Relaxed crystal structures

Be31CrO32 (Cm), relaxed in r2SCAN:
{"group": "Cm", "cell": {"a": 13.055, "b": 10.832, "c": 9.242, "beta": 134.48}, "sites": [["Be", "2a", 0, 0, 0], ["Be", "2a", 0.0018, 0, 0.5005], ["Be", "2a", 0.1699, 0, 0.34], ["Be", "2a", 0.175, 0, 0.8468], ["Be", "2a", 0.499, 0, 0.5017], ["Be", "2a", 0.6736, 0, 0.8497], ["Be", "2a", 0.684, 0, 0.3654], ["Be", "4b", 0.001, 0.2508, 0.5015], ["Be", "4b", 0.1713, 0.2514, 0.3428], ["Be", "4b", 0.1733, 0.2502, 0.8473], ["Be", "4b", 0.2425, 0.1302, 0.6608], ["Be", "4b", 0.2489, 0.1249, 0.1722], ["Be", "4b", 0.2503, 0.3756, 0.6759], ["Be", "4b", 0.2599, 0.3732, 0.1859], ["Be", "4b", 0.4154, 0.1314, 0.6607], ["Be", "4b", 0.425, 0.1257, 0.1794], ["Be", "4b", 0.4247, 0.3748, 0.1734], ["Be", "4b", 0.4246, 0.3758, 0.6757], ["Be", "4b", 0.4971, 0.2558, 0.9954], ["Cr", "2a", 0.5057, 0, 0.9939], ["O", "2a", 0.1794, 0, 0.1692], ["O", "2a", 0.1828, 0, 0.6724], ["O", "2a", 0.491, 0, 0.6818], ["O", "2a", 0.5025, 0, 0.2009], ["O", "2a", 0.6782, 0, 0.6733], ["O", "2a", 0.7147, 0, 0.2193], ["O", "2a", 0.9911, 0, 0.1712], ["O", "2a", 0.994, 0, 0.6739], ["O", "4b", 0.1772, 0.2531, 0.6702], ["O", "4b", 0.1802, 0.251, 0.1711], ["O", "4b", 0.2361, 0.125, 0.4721], ["O", "4b", 0.2431, 0.3752, 0.9875], ["O", "4b", 0.2445, 0.1248, 0.9859], ["O", "4b", 0.2449, 0.3729, 0.4907], ["O", "4b", 0.4133, 0.1498, 0.8323], ["O", "4b", 0.4283, 0.1248, 0.3638], ["O", "4b", 0.4308, 0.3799, 0.863], ["O", "4b", 0.4375, 0.3731, 0.3653], ["O", "4b", 0.4917, 0.249, 0.1719], ["O", "4b", 0.4923, 0.2523, 0.6716]]}

Be31PdO32 (P1), relaxed in r2SCAN:
{"group": "P1", "cell": {"a": 8.536, "b": 8.478, "c": 8.5, "alpha": 100.91, "beta": 113.25, "gamma": 114.08}, "sites": [["Pd", "1a", 0.179, 0.1235, 0.0712], ["Be", "1a", 0.8358, 0.4171, 0.4174], ["Be", "1a", 0.5127, 0.0387, 0.2176], ["Be", "1a", 0.5147, 0.2116, 0.0429], ["Be", "1a", 0.6733, 0.0872, 0.5852], ["Be", "1a", 0.3236, 0.4105, 0.9132], ["Be", "1a", -0.0187, 0.0313, 0.6928], ["Be", "1a", 0.0004, 0.2136, 0.5357], ["Be", "1a", 0.6733, 0.5854, 0.0883], ["Be", "1a", 0.3271, 0.9153, 0.4122], ["Be", "1a", 0.0025, 0.5386, 0.2128], ["Be", "1a", -0.0043, 0.7092, 0.0371], ["Be", "1a", 0.174, 0.5883, 0.5878], ["Be", "1a", 0.8032, 0.9009, 0.9], ["Be", "1a", 0.497, 0.5356, 0.7126], ["Be", "1a", 0.4978, 0.711, 0.5384], ["Be", "1a", 0.1777, 0.8346, 0.8363], ["Be", "1a", 0.8308, 0.1627, 0.1639], ["Be", "1a", 0.4965, 0.7852, 0.9611], ["Be", "1a", 0.4977, 0.9598, 0.7872], ["Be", "1a", 0.6708, 0.8349, 0.3325], ["Be", "1a", 0.3257, 0.1622, 0.6646], ["Be", "1a", 0.0018, 0.7886, 0.4627], ["Be", "1a", -0.0047, 0.9582, 0.2865], ["Be", "1a", 0.6714, 0.3378, 0.8382], ["Be", "1a", 0.3252, 0.6613, 0.1629], ["Be", "1a", -0.0198, 0.2855, 0.9468], ["Be", "1a", 0.0001, 0.4649, 0.7867], ["Be", "1a", 0.1807, 0.3441, 0.349], ["Be", "1a", 0.8318, 0.667, 0.6681], ["Be", "1a", 0.5186, 0.2986, 0.4804], ["Be", "1a", 0.519, 0.4755, 0.3079], ["O", "1a", 0.5034, 0.097, 0.4069], ["O", "1a", 0.4962, 0.3996, 0.0985], ["O", "1a", 0.7019, 0.2254, 0.2263], ["O", "1a", 0.3417, 0.0196, 0.029], ["O", "1a", -0.0754, 0.0706, 0.8479], ["O", "1a", 0.0035, 0.4078, 0.5959], ["O", "1a", 0.1843, 0.217, 0.7185], ["O", "1a", 0.8067, 0.0326, 0.5161], ["O", "1a", 0.0059, 0.5971, 0.4075], ["O", "1a", -0.034, 0.8849, 0.0813], ["O", "1a", 0.1878, 0.7208, 0.2176], ["O", "1a", 0.8113, 0.5265, 0.035], ["O", "1a", 0.4997, 0.5913, 0.9089], ["O", "1a", 0.4987, 0.9062, 0.5931], ["O", "1a", 0.6798, 0.7095, 0.713], ["O", "1a", 0.3105, 0.5346, 0.5368], ["O", "1a", 0.5012, 0.8393, 0.1556], ["O", "1a", 0.5014, 0.155, 0.844], ["O", "1a", 0.6805, 0.9667, 0.9693], ["O", "1a", 0.3102, 0.7762, 0.7779], ["O", "1a", 0.0025, 0.8475, 0.6579], ["O", "1a", 0.0035, 0.1567, 0.3438], ["O", "1a", 0.1876, 0.9704, 0.4671], ["O", "1a", 0.8107, 0.7765, 0.2837], ["O", "1a", 0.0034, 0.3423, 0.1537], ["O", "1a", 0.0029, 0.6597, 0.8471], ["O", "1a", 0.1837, 0.4654, 0.9669], ["O", "1a", 0.8065, 0.2887, 0.7741], ["O", "1a", 0.5039, 0.3463, 0.666], ["O", "1a", 0.5021, 0.6598, 0.3469], ["O", "1a", 0.7059, 0.4769, 0.4783], ["O", "1a", 0.3528, 0.3225, 0.3367]]}

ZnBe31O32 (Fmm2), relaxed in r2SCAN:
{"group": "Fmm2", "cell": {"a": 10.807, "b": 13.062, "c": 13.153}, "sites": [["Zn", "4a", 0, 0, 0], ["Be", "4a", 0, 0, 0.1846], ["Be", "4a", 0, 0, 0.5046], ["Be", "4a", 0, 0, 0.6754], ["Be", "8b", 0.25, 0.25, 0.2553], ["Be", "8b", 0.25, 0.25, 0.4284], ["Be", "8c", 0, 0.2485, 0.7549], ["Be", "8c", 0, 0.2488, 0.9285], ["Be", "8d", 0.2446, 0, 0.5032], ["Be", "8d", 0.2488, 0, 0.1766], ["Be", "16e", 0.1243, 0.0871, 0.342], ["Be", "16e", 0.1252, 0.1624, 0.5911], ["Be", "16e", 0.1257, 0.1658, 0.0953], ["Be", "16e", 0.1293, 0.087, 0.8362], ["O", "8c", 0, 0.0945, 0.5901], ["O", "8c", 0, 0.1018, 0.1069], ["O", "8c", 0, 0.153, 0.842], ["O", "8c", 0, 0.1573, 0.3412], ["O", "8d", 0.1212, 0, 0.4359], ["O", "8d", 0.1251, 0, 0.7423], ["O", "8d", 0.1266, 0, 0.2493], ["O", "8d", 0.1444, 0, 0.9246], ["O", "16e", 0.1249, 0.2493, 0.9977], ["O", "16e", 0.126, 0.2462, 0.6867], ["O", "16e", 0.2479, 0.1568, 0.3405], ["O", "16e", 0.2489, 0.0943, 0.0905]]}

Be31FeO32 (Fmm2), relaxed in r2SCAN:
{"group": "Fmm2", "cell": {"a": 10.83, "b": 13.053, "c": 13.157}, "sites": [["Be", "4a", 0, 0, 0], ["Be", "4a", 0, 0, 0.1706], ["Be", "4a", 0, 0, 0.4919], ["Be", "8b", 0.25, 0.25, 0.247], ["Be", "8b", 0.25, 0.25, 0.4203], ["Be", "8c", 0, 0.2483, 0.7468], ["Be", "8c", 0, 0.2487, 0.9208], ["Be", "8d", 0.2424, 0, 0.1715], ["Be", "8d", 0.2484, 0, 0.4987], ["Be", "16e", 0.1239, 0.0872, 0.3335], ["Be", "16e", 0.1251, 0.1627, 0.0843], ["Be", "16e", 0.1252, 0.1654, 0.5801], ["Be", "16e", 0.1304, 0.0872, 0.8401], ["Fe", "4a", 0, 0, 0.6819], ["O", "8c", 0, 0.0946, 0.0851], ["O", "8c", 0, 0.1013, 0.5675], ["O", "8c", 0, 0.1521, 0.8334], ["O", "8c", 0, 0.1577, 0.3341], ["O", "8d", 0.1203, 0, 0.2394], ["O", "8d", 0.1252, 0, 0.9332], ["O", "8d", 0.1267, 0, 0.426], ["O", "8d", 0.1486, 0, 0.7514], ["O", "16e", 0.1248, 0.2491, 0.6777], ["O", "16e", 0.1259, 0.2461, 0.9886], ["O", "16e", 0.2475, 0.1569, 0.3352], ["O", "16e", 0.2492, 0.0944, 0.5848]]}

Be31FeO32 (Fmm2), relaxed in r2SCAN0:
{"group": "Fmm2", "cell": {"a": 10.776, "b": 12.976, "c": 13.083}, "sites": [["Be", "4a", 0, 0, 0], ["Be", "4a", 0, 0, 0.1705], ["Be", "4a", 0, 0, 0.4915], ["Be", "8b", 0.25, 0.25, 0.2469], ["Be", "8b", 0.25, 0.25, 0.4201], ["Be", "8c", 0, 0.2483, 0.7466], ["Be", "8c", 0, 0.2484, 0.9204], ["Be", "8d", 0.2423, 0, 0.1717], ["Be", "8d", 0.2483, 0, 0.4988], ["Be", "16e", 0.1238, 0.0872, 0.3334], ["Be", "16e", 0.1252, 0.1626, 0.0842], ["Be", "16e", 0.1251, 0.1656, 0.5796], ["Be", "16e", 0.1308, 0.0871, 0.8401], ["Fe", "4a", 0, 0, 0.6816], ["O", "8c", 0, 0.0946, 0.0851], ["O", "8c", 0, 0.1016, 0.5672], ["O", "8c", 0, 0.1518, 0.8328], ["O", "8c", 0, 0.1578, 0.334], ["O", "8d", 0.12, 0, 0.2393], ["O", "8d", 0.1252, 0, 0.9334], ["O", "8d", 0.1267, 0, 0.4258], ["O", "8d", 0.1492, 0, 0.7518], ["O", "16e", 0.1248, 0.2491, 0.6775], ["O", "16e", 0.126, 0.2458, 0.9884], ["O", "16e", 0.2473, 0.157, 0.3351], ["O", "16e", 0.2491, 0.0944, 0.5847]]}

Be31NiO32 (Fmm2), relaxed in r2SCAN:
{"group": "Fmm2", "cell": {"a": 10.842, "b": 13.039, "c": 13.119}, "sites": [["Be", "4a", 0, 0, 0], ["Be", "4a", 0, 0, 0.1713], ["Be", "4a", 0, 0, 0.494], ["Be", "8b", 0.25, 0.25, 0.2481], ["Be", "8b", 0.25, 0.25, 0.4214], ["Be", "8c", 0, 0.2485, 0.7475], ["Be", "8c", 0, 0.2485, 0.9213], ["Be", "8d", 0.2426, 0, 0.172], ["Be", "8d", 0.2487, 0, 0.4992], ["Be", "16e", 0.1238, 0.0871, 0.3344], ["Be", "16e", 0.1249, 0.1628, 0.0849], ["Be", "16e", 0.1258, 0.1649, 0.582], ["Be", "16e", 0.1306, 0.0869, 0.8394], ["Ni", "4a", 0, 0, 0.6813], ["O", "8c", 0, 0.0947, 0.0855], ["O", "8c", 0, 0.1004, 0.5726], ["O", "8c", 0, 0.1517, 0.833], ["O", "8c", 0, 0.1576, 0.335], ["O", "8d", 0.1201, 0, 0.2403], ["O", "8d", 0.1252, 0, 0.9332], ["O", "8d", 0.1259, 0, 0.4276], ["O", "8d", 0.149, 0, 0.7507], ["O", "16e", 0.1255, 0.247, 0.9895], ["O", "16e", 0.125, 0.2492, 0.6788], ["O", "16e", 0.2474, 0.1568, 0.3362], ["O", "16e", 0.2498, 0.0946, 0.5851]]}

CuBe31O32 (Fmm2), relaxed in r2SCAN:
{"group": "Fmm2", "cell": {"a": 10.803, "b": 13.046, "c": 13.167}, "sites": [["Cu", "4a", 0, 0, 0], ["Be", "4a", 0, 0, 0.1816], ["Be", "4a", 0, 0, 0.4992], ["Be", "4a", 0, 0, 0.6699], ["Be", "8b", 0.25, 0.25, 0.2499], ["Be", "8b", 0.25, 0.25, 0.4227], ["Be", "8c", 0, 0.2485, 0.7496], ["Be", "8c", 0, 0.2486, 0.9228], ["Be", "8d", 0.2458, 0, 0.4973], ["Be", "8d", 0.2492, 0, 0.1712], ["Be", "16e", 0.1247, 0.0871, 0.3371], ["Be", "16e", 0.125, 0.1626, 0.5855], ["Be", "16e", 0.1267, 0.1655, 0.0895], ["Be", "16e", 0.1288, 0.0865, 0.8312], ["O", "8c", 0, 0.0946, 0.5846], ["O", "8c", 0, 0.1005, 0.1027], ["O", "8c", 0, 0.1534, 0.8361], ["O", "8c", 0, 0.157, 0.336], ["O", "8d", 0.1213, 0, 0.4307], ["O", "8d", 0.1249, 0, 0.7366], ["O", "8d", 0.127, 0, 0.2444], ["O", "8d", 0.144, 0, 0.9186], ["O", "16e", 0.1248, 0.2489, 0.9923], ["O", "16e", 0.1258, 0.2469, 0.681], ["O", "16e", 0.2481, 0.1568, 0.335], ["O", "16e", 0.2492, 0.0944, 0.0851]]}

Be31CoO32 (Fmm2), relaxed in r2SCAN:
{"group": "Fmm2", "cell": {"a": 10.81, "b": 13.059, "c": 13.156}, "sites": [["Be", "4a", 0, 0, 0], ["Be", "4a", 0, 0, 0.1708], ["Be", "4a", 0, 0, 0.4904], ["Be", "8b", 0.25, 0.25, 0.2471], ["Be", "8b", 0.25, 0.25, 0.4201], ["Be", "8c", 0, 0.2487, 0.7469], ["Be", "8c", 0, 0.2485, 0.9205], ["Be", "8d", 0.2444, 0, 0.1722], ["Be", "8d", 0.2488, 0, 0.4988], ["Be", "16e", 0.1243, 0.0872, 0.3333], ["Be", "16e", 0.1252, 0.1625, 0.0843], ["Be", "16e", 0.1257, 0.1657, 0.5803], ["Be", "16e", 0.1294, 0.087, 0.8392], ["Co", "4a", 0, 0, 0.6751], ["O", "8c", 0, 0.0945, 0.0853], ["O", "8c", 0, 0.1016, 0.5678], ["O", "8c", 0, 0.1528, 0.8332], ["O", "8c", 0, 0.1573, 0.3341], ["O", "8d", 0.1211, 0, 0.2395], ["O", "8d", 0.125, 0, 0.9332], ["O", "8d", 0.1267, 0, 0.4259], ["O", "8d", 0.145, 0, 0.7513], ["O", "16e", 0.1249, 0.2493, 0.6777], ["O", "16e", 0.1259, 0.2462, 0.9887], ["O", "16e", 0.2478, 0.1568, 0.335], ["O", "16e", 0.2489, 0.0943, 0.5849]]}

Be31CoO32 (Fmm2), relaxed in r2SCAN0:
{"group": "Fmm2", "cell": {"a": 10.755, "b": 12.983, "c": 13.082}, "sites": [["Be", "4a", 0, 0, 0], ["Be", "4a", 0, 0, 0.1706], ["Be", "4a", 0, 0, 0.4901], ["Be", "8b", 0.25, 0.25, 0.2469], ["Be", "8b", 0.25, 0.25, 0.4199], ["Be", "8c", 0, 0.2483, 0.9202], ["Be", "8c", 0, 0.2487, 0.7467], ["Be", "8d", 0.2442, 0, 0.1723], ["Be", "8d", 0.2487, 0, 0.4988], ["Be", "16e", 0.1242, 0.0871, 0.3332], ["Be", "16e", 0.1252, 0.1624, 0.0842], ["Be", "16e", 0.1256, 0.166, 0.5798], ["Be", "16e", 0.1298, 0.0868, 0.8393], ["Co", "4a", 0, 0, 0.6752], ["O", "8c", 0, 0.0945, 0.0853], ["O", "8c", 0, 0.1018, 0.5676], ["O", "8c", 0, 0.1525, 0.8327], ["O", "8c", 0, 0.1574, 0.334], ["O", "8d", 0.1209, 0, 0.2394], ["O", "8d", 0.1251, 0, 0.9333], ["O", "8d", 0.1267, 0, 0.4258], ["O", "8d", 0.1456, 0, 0.7515], ["O", "16e", 0.1249, 0.2493, 0.6775], ["O", "16e", 0.126, 0.2459, 0.9884], ["O", "16e", 0.2477, 0.1569, 0.3349], ["O", "16e", 0.2488, 0.0943, 0.5849]]}
